Relaxed crystal structures

LiLuO2 (C2/c), relaxed in r2SCAN:
{"group": "C2/c", "cell": {"a": 6.159, "b": 12.508, "c": 5.79, "beta": 122.18}, "sites": [["Lu", "4e", 0, 0.0679, 0.25], ["Lu", "4e", 0, 0.8073, 0.25], ["Li", "4e", 0, 0.3264, 0.25], ["Li", "4e", 0, 0.5462, 0.25], ["O", "8f", 0.7693, 0.0627, 0.792], ["O", "8f", 0.7736, 0.8116, 0.7946]]}

LiLuO2 (C2/m), relaxed in r2SCAN:
{"group": "C2/m", "cell": {"a": 5.82, "b": 9.346, "c": 5.794, "beta": 115.99}, "sites": [["Lu", "2a", 0, 0, 0], ["Lu", "4h", 0, 0.1731, 0.5], ["Li", "4g", 0, 0.3532, 0], ["Li", "2d", 0, 0.5, 0.5], ["O", "4i", 0.2301, 0, 0.775], ["O", "8j", 0.2701, 0.3352, 0.7247]]}

LiYbO2 (C2/m), relaxed in r2SCAN:
{"group": "C2/m", "cell": {"a": 5.847, "b": 9.41, "c": 5.812, "beta": 116.29}, "sites": [["Yb", "2a", 0, 0, 0], ["Yb", "4h", 0, 0.1729, 0.5], ["Li", "4g", 0, 0.3541, 0], ["Li", "2d", 0, 0.5, 0.5], ["O", "4i", 0.2307, 0, 0.7752], ["O", "8j", 0.2699, 0.3356, 0.7236]]}

LiLuO2 (Cm), relaxed in r2SCAN:
{"group": "Cm", "cell": {"a": 27.439, "b": 3.284, "c": 5.23, "beta": 90.84}, "sites": [["Lu", "2a", 0, 0, 0], ["Lu", "2a", 0.6089, 0, 0.9018], ["Lu", "2a", 0.393, 0, 0.0201], ["Lu", "2a", 0.1962, 0, 0.4047], ["Lu", "2a", 0.8081, 0, 0.5077], ["O", "2a", 0.0617, 0, 0.7101], ["O", "2a", 0.9342, 0, 0.2128], ["O", "2a", 0.5431, 0, 0.1948], ["O", "2a", 0.4658, 0, 0.7711], ["O", "2a", 0.1355, 0, 0.1355], ["O", "2a", 0.8689, 0, 0.7678], ["O", "2a", 0.6673, 0, 0.6359], ["O", "2a", 0.332, 0, 0.2703], ["O", "2a", 0.7398, 0, 0.2136], ["O", "2a", 0.2613, 0, 0.6962], ["Li", "2a", 0.0814, 0, 0.3605], ["Li", "2a", 0.9288, 0, 0.5669], ["Li", "2a", 0.7239, 0, 0.8546], ["Li", "2a", 0.2772, 0, 0.0545], ["Li", "2a", 0.5211, 0, 0.5442]]}

LiLuO2 (Pmmn), no spin, relaxed in r2SCAN:
{"group": "Pmmn", "origin": 2, "cell": {"a": 3.274, "b": 4.238, "c": 6.747}, "sites": [["Lu", "2a", 0.25, 0.25, 0.1548], ["Li", "2a", 0.25, 0.25, 0.5721], ["O", "2b", 0.25, 0.75, 0.0813], ["O", "2b", 0.25, 0.75, 0.628]]}

LiLuO2 (C2/m), relaxed in r2SCAN:
{"group": "C2/m", "cell": {"a": 10.114, "b": 4.376, "c": 9.434, "beta": 117.55}, "sites": [["Lu", "4i", 0.1143, 0, 0.9274], ["Lu", "4i", 0.6309, 0, 0.6753], ["Li", "4i", 0.1445, 0, 0.4565], ["Li", "4i", 0.6334, 0, 0.2326], ["O", "4i", 0.6336, 0, 0.9168], ["O", "4i", 0.1368, 0, 0.7019], ["O", "4i", 0.6201, 0, 0.4412], ["O", "4i", 0.1228, 0, 0.1726]]}
